Relaxed surfaces of AuCu3 (Pm-3m)

Miller indices refer to the conventional cell with roughly a = 3.7 Å. A slab's termination, or an adsorbate's site, needn't be the most stable one. Unless it was free, the lattice is the bulk crystal's, which may come from another functional.

A (111) slab (7 Au and 21 Cu atoms), relaxed in r2SCAN:
28
Lattice="5.2812 0 0 2.6406 4.5736 0 0 0 27.1562" pbc="T T F"
Au 0 0 7.073
Cu 2.641 0.049 7.165
Cu 1.363 2.262 7.165
Cu 3.918 2.262 7.165
Cu 1.319 0.762 9.268
Cu 3.962 0.762 9.268
Au 5.281 3.049 9.283
Cu 2.641 3.051 9.268
Au 2.641 1.525 11.42
Cu 5.281 1.52 11.42
Cu 3.957 3.814 11.42
Cu 6.605 3.814 11.42
Au 0 0 13.578
Cu 2.641 0 13.578
Cu 1.32 2.287 13.578
Cu 3.961 2.287 13.578
Cu 1.316 0.76 15.736
Cu 3.965 0.76 15.736
Au 5.281 3.049 15.736
Cu 2.641 3.054 15.736
Au 2.641 1.525 17.873
Cu 5.281 1.523 17.888
Cu 3.96 3.812 17.888
Cu 6.603 3.812 17.888
Cu 4.003 2.311 19.992
Cu 6.559 2.311 19.992
Cu 5.281 4.525 19.992
Au 0 0 20.083

A (221) slab (18 Au and 54 Cu atoms), relaxed in r2SCAN:
72
Lattice="5.2812 0 0 0 15.8436 0 0 0 25.4231" pbc="T T F"
Cu 1.232 1.188 7.327
Cu 4.049 1.188 7.327
Au 2.641 14.886 7.711
Au 0 7.043 7.783
Cu 2.641 7.009 7.844
Cu 0 14.926 7.801
Cu 1.28 4.872 8.414
Cu 4.001 4.872 8.414
Cu 1.358 12.739 8.434
Cu 3.924 12.739 8.434
Cu 0 2.721 8.895
Au 2.641 2.712 8.858
Au 0 10.569 8.9
Cu 2.641 10.632 8.991
Cu 1.334 8.422 9.543
Cu 3.947 8.422 9.543
Cu 1.341 0.444 9.645
Cu 3.94 0.444 9.645
Cu 2.641 14.086 10.243
Cu 0 6.216 10.261
Au 2.641 6.196 10.277
Au 0 14.081 10.266
Cu 1.32 3.963 10.822
Cu 3.961 3.963 10.822
Cu 1.316 11.858 10.851
Cu 3.966 11.858 10.851
Au 0 1.774 11.45
Cu 2.641 1.783 11.433
Cu 0 9.653 11.442
Au 2.641 9.66 11.469
Cu 1.315 7.49 12.116
Cu 3.967 7.49 12.116
Cu 1.323 15.422 12.103
Cu 3.958 15.422 12.103
Au 0 5.281 12.712
Cu 2.641 5.281 12.712
Cu 0 13.203 12.712
Au 2.641 13.203 12.712
Cu 1.315 3.073 13.307
Cu 3.967 3.073 13.307
Cu 1.323 10.984 13.32
Cu 3.958 10.984 13.32
Cu 0 0.91 13.981
Au 2.641 0.903 13.955
Au 0 8.788 13.973
Cu 2.641 8.779 13.99
Cu 1.32 6.599 14.601
Cu 3.961 6.599 14.601
Cu 1.316 14.548 14.572
Cu 3.966 14.548 14.572
Au 2.641 4.366 15.146
Cu 0 4.347 15.162
Au 0 12.325 15.158
Cu 2.641 12.32 15.18
Cu 1.341 10.118 15.778
Cu 3.94 10.118 15.778
Cu 1.334 2.14 15.88
Cu 3.947 2.14 15.88
Cu 2.641 15.774 16.433
Cu 0 7.841 16.528
Au 0 15.837 16.524
Au 2.641 7.851 16.565
Cu 1.28 5.69 17.009
Cu 4.001 5.69 17.009
Cu 1.358 13.667 16.989
Cu 3.924 13.667 16.989
Au 0 3.519 17.64
Cu 2.641 3.554 17.579
Cu 0 11.48 17.622
Au 2.641 11.52 17.712
Cu 1.232 9.375 18.096
Cu 4.049 9.375 18.096

A (100) slab (4 Au and 12 Cu atoms), relaxed in r2SCAN with the first 8 atoms held:
16
Lattice="3.7344 0 0 0 3.7344 0 0 0 27.2903" pbc="T T F"
Au 0 0 10.844
Cu 1.867 1.867 10.844
Cu 1.867 0 12.712
Cu 0 1.867 12.712
Au 0 0 14.579
Cu 1.867 1.867 14.579
Cu 1.867 0 16.446
Cu 0 1.867 16.446
Au 0 0 7.115
Cu 1.867 1.867 7.23
Cu 1.867 0 8.975
Cu 0 1.867 8.975
Au 0 0 18.316
Cu 1.867 1.867 18.318
Cu 1.867 0 20.115
Cu 0 1.867 20.115

A (110) slab (12 Au and 36 Cu atoms), relaxed in r2SCAN:
48
Lattice="5.2812 0 0 0 7.4687 0 0 0 30.0636" pbc="T T F"
Cu 1.396 5.602 7.363
Cu 3.885 5.602 7.363
Au 0 0.074 8.37
Au 0 3.66 8.37
Cu 2.641 3.747 8.455
Cu 2.641 7.456 8.455
Cu 1.334 1.867 9.695
Cu 3.948 1.867 9.695
Cu 1.3 5.602 9.795
Cu 3.981 5.602 9.795
Cu 0 0.025 11.054
Au 2.641 0.019 11.086
Cu 0 3.709 11.054
Au 2.641 3.715 11.086
Cu 1.309 1.867 12.389
Cu 3.972 1.867 12.389
Cu 1.316 5.602 12.38
Cu 3.965 5.602 12.38
Cu 2.641 -0.001 13.718
Au 0 3.738 13.706
Cu 2.641 3.735 13.718
Au 0 7.465 13.706
Cu 1.318 1.867 15.032
Cu 3.963 1.867 15.032
Cu 1.322 5.602 15.032
Cu 3.959 5.602 15.032
Cu 0 0.001 16.345
Cu 0 3.734 16.345
Au 2.641 0.004 16.357
Au 2.641 3.731 16.357
Cu 1.325 1.867 17.683
Cu 3.956 1.867 17.683
Cu 1.331 5.602 17.674
Cu 3.95 5.602 17.674
Au 0 3.754 18.978
Cu 2.641 3.76 19.009
Au 0 7.449 18.978
Cu 2.641 7.443 19.009
Cu 1.34 1.867 20.269
Cu 3.941 1.867 20.269
Cu 1.307 5.602 20.369
Cu 3.974 5.602 20.369
Cu 0 0.013 21.608
Cu 0 3.722 21.608
Au 2.641 3.809 21.693
Au 2.641 7.394 21.693
Cu 1.245 1.867 22.7
Cu 4.037 1.867 22.7
